Relaxed point defects in PbGeS2 (R3m)

Each is one defect in a periodic cell, named by the atoms that it adds and removes. Nearby atoms may have rearranged, and its site needn't be the most stable one. Unless it was free, the lattice is the bulk crystal's, which may come from another functional.

Pb in place of one S atom (Ge12Pb13S23, charge -2), relaxed in r2SCAN+rVV10:
48
Lattice="-7.9471 2.2941 -6.7177 -1.9868 -8.0294 -6.7177 -9.9338 1.1471 6.7177" pbc="T T T"
Pb -9.928 -5.733 -13.233
Ge -10.035 -3.253 -9.901
S -5.83 -5.872 -8.617
Pb -9.918 -5.726 -8.626
S -11.896 -2.22 -8.64
S -8 -2.115 -8.617
Pb -7.959 -4.596 -6.63
Pb -4.015 -4.587 -6.559
Pb -13.931 -1.163 -6.561
Pb -5.98 -1.185 -6.559
Pb -9.958 -1.135 -6.58
Pb -15.872 -4.593 -6.548
Pb -11.924 -4.6 -6.547
S -7.912 -6.822 -4.887
S -3.963 -6.836 -4.948
S -17.747 -3.364 -4.88
S -9.865 -3.438 -4.888
S -11.962 -0.025 -4.919
S -7.902 -0.014 -4.948
S -5.837 -3.369 -4.783
S -14.013 -3.324 -4.775
Ge -6.128 -5.821 -3.278
Ge -8.106 -2.397 -3.28
Ge -4.112 -2.374 -3.265
Ge -15.96 -2.335 -3.349
Ge -13.935 -5.772 -3.17
Ge -10.033 -5.793 -3.225
Ge -12.021 -2.293 -3.216
Ge -5.848 0.961 -3.18
Ge -13.955 1.058 -3.216
Ge -10.086 1.054 -3.196
S -9.928 -1.18 -1.967
S -11.945 2.315 -1.969
S -11.898 -4.551 -1.901
S -7.91 -4.567 -1.932
S -5.886 -1.163 -1.919
S -13.764 -1.063 -1.859
S -15.852 2.295 -1.902
S -1.845 -1.065 -1.797
Pb -11.874 0.025 0.136
Pb -3.976 -0.029 0.139
Pb -9.926 -3.423 0.17
Pb -7.958 0.002 0.171
S -11.89 -2.222 1.731
S -13.829 1.138 1.731
S -7.898 -2.444 1.942
S -9.798 1.223 1.855
Ge -9.979 -1.157 3.546

Pb in place of one S atom (Ge12Pb13S23, charge -1, atomic moments summing to 0.5 μB), relaxed in r2SCAN+rVV10:
48
Lattice="-7.9471 2.2941 -6.7177 -1.9868 -8.0294 -6.7177 -9.9338 1.1471 6.7177" pbc="T T T"
Pb -9.934 -5.735 -13.23
Ge -10.044 -3.211 -9.861
S -5.866 -5.88 -8.645
Pb -9.914 -5.725 -8.609
S -11.896 -2.209 -8.647
S -8.024 -2.141 -8.645
Pb -15.893 -4.589 -6.58
Pb -7.921 -4.575 -6.611
Pb -4.025 -4.595 -6.567
Pb -11.962 -4.54 -6.563
Pb -13.911 -1.15 -6.562
Pb -5.992 -1.188 -6.567
Pb -9.955 -1.13 -6.551
S -7.9 -6.812 -4.893
S -3.976 -6.831 -4.947
S -17.736 -3.356 -4.878
S -9.849 -3.435 -4.893
S -11.947 -0.016 -4.877
S -7.905 -0.028 -4.948
S -5.84 -3.371 -4.775
S -13.993 -3.347 -4.81
Ge -15.991 -2.352 -3.379
Ge -6.114 -5.825 -3.282
Ge -8.101 -2.385 -3.282
Ge -4.1 -2.368 -3.283
Ge -13.917 -5.777 -3.167
Ge -10.04 -5.798 -3.232
Ge -12.024 -2.277 -3.203
Ge -13.943 1.046 -3.201
Ge -10.089 1.054 -3.187
Ge -5.815 0.935 -3.145
S -11.913 -4.56 -1.906
S -7.885 -4.553 -1.921
S -9.937 -1.152 -1.944
S -5.875 -1.168 -1.928
S -13.762 -1.063 -1.854
S -15.868 2.288 -1.907
S -11.923 2.293 -1.945
S -1.833 -1.058 -1.799
Pb -9.932 -3.442 0.139
Pb -7.925 -0.062 0.156
Pb -11.905 0.008 0.162
Pb -3.967 -0.029 0.167
S -11.895 -2.279 1.743
S -13.881 1.162 1.744
S -9.787 1.232 1.813
S -7.906 -2.415 1.909
Ge -9.974 -1.138 3.549

Ge in place of one S atom (Ge13Pb12S23, charge -2), loosely relaxed in r2SCAN+rVV10:
48
Lattice="-7.9471 2.2941 -6.7177 -1.9868 -8.0294 -6.7177 -9.9338 1.1471 6.7177" pbc="T T T"
Pb -9.926 -5.732 -13.278
Ge -10.063 -3.542 -9.872
S -5.845 -5.75 -8.608
S -11.881 -2.257 -8.631
S -7.899 -2.189 -8.607
Ge -9.945 -5.742 -8.532
Pb -8.042 -4.644 -6.688
Pb -11.877 -4.64 -6.624
Pb -3.982 -4.596 -6.55
Pb -5.969 -1.151 -6.55
Pb -13.909 -1.149 -6.555
Pb -9.962 -1.141 -6.571
Pb -15.869 -4.588 -6.541
S -3.919 -6.861 -4.911
S -7.903 -6.848 -4.904
S -17.785 -3.389 -4.887
S -9.884 -3.423 -4.906
S -11.919 -0.001 -4.936
S -7.9 0.037 -4.91
S -13.895 -3.369 -4.824
S -5.852 -3.38 -4.85
Ge -6.111 -5.812 -3.252
Ge -8.086 -2.386 -3.253
Ge -4.122 -2.383 -3.251
Ge -15.968 -2.336 -3.278
Ge -14.016 -5.789 -3.217
Ge -10.05 -5.8 -3.234
Ge -12.039 -2.341 -3.243
Ge -14.006 1.067 -3.242
Ge -6.114 1.084 -3.156
Ge -9.905 1.164 -3.086
S -7.915 -4.57 -1.941
S -11.861 -4.545 -1.903
S -13.831 -1.103 -1.881
S -9.859 -1.148 -1.93
S -5.91 -1.135 -1.917
S -1.882 -1.086 -1.85
S -15.825 2.326 -1.904
S -11.884 2.359 -1.93
Pb -11.89 0.018 0.142
Pb -3.981 -0.032 0.145
Pb -7.969 0.063 0.092
Pb -9.922 -3.422 0.176
S -11.852 -2.22 1.789
S -13.809 1.17 1.788
S -9.839 1.202 1.827
S -7.88 -2.32 1.894
Ge -10.033 -1.213 3.502

Ge in place of one S atom (Ge13Pb12S23, charge -1, atomic moments summing to 0.6 μB), loosely relaxed in r2SCAN+rVV10:
48
Lattice="-7.9471 2.2941 -6.7177 -1.9868 -8.0294 -6.7177 -9.9338 1.1471 6.7177" pbc="T T T"
Pb -9.94 -5.741 -13.259
Ge -10.05 -3.451 -9.821
S -5.902 -5.784 -8.636
S -11.839 -2.252 -8.618
S -7.96 -2.219 -8.635
Ge -9.908 -5.723 -8.53
Pb -11.91 -4.632 -6.652
Pb -7.997 -4.616 -6.671
Pb -15.875 -4.6 -6.584
Pb -3.999 -4.604 -6.559
Pb -5.989 -1.163 -6.559
Pb -13.902 -1.143 -6.561
Pb -9.94 -1.123 -6.53
S -7.893 -6.835 -4.886
S -3.931 -6.825 -4.915
S -17.743 -3.362 -4.917
S -9.865 -3.416 -4.887
S -11.924 -0.003 -4.904
S -7.877 0.008 -4.914
S -13.886 -3.366 -4.844
S -5.865 -3.386 -4.807
Ge -6.126 -5.834 -3.289
Ge -16.005 -2.358 -3.334
Ge -8.114 -2.389 -3.289
Ge -4.113 -2.377 -3.275
Ge -13.987 -5.805 -3.223
Ge -10.059 -5.806 -3.234
Ge -12.059 -2.312 -3.247
Ge -13.99 1.032 -3.248
Ge -6.03 1.047 -3.107
Ge -9.905 1.162 -3.074
S -11.884 -4.551 -1.89
S -7.914 -4.569 -1.927
S -13.818 -1.096 -1.885
S -9.879 -1.087 -1.909
S -5.886 -1.099 -1.899
S -15.845 2.31 -1.895
S -11.841 2.311 -1.91
S -1.862 -1.076 -1.847
Pb -9.934 -3.418 0.135
Pb -7.982 0.025 0.065
Pb -11.921 -0.003 0.154
Pb -3.954 -0.022 0.186
S -11.874 -2.258 1.794
S -13.854 1.172 1.795
S -9.854 1.192 1.827
S -7.871 -2.312 1.873
Ge -10.032 -1.186 3.492
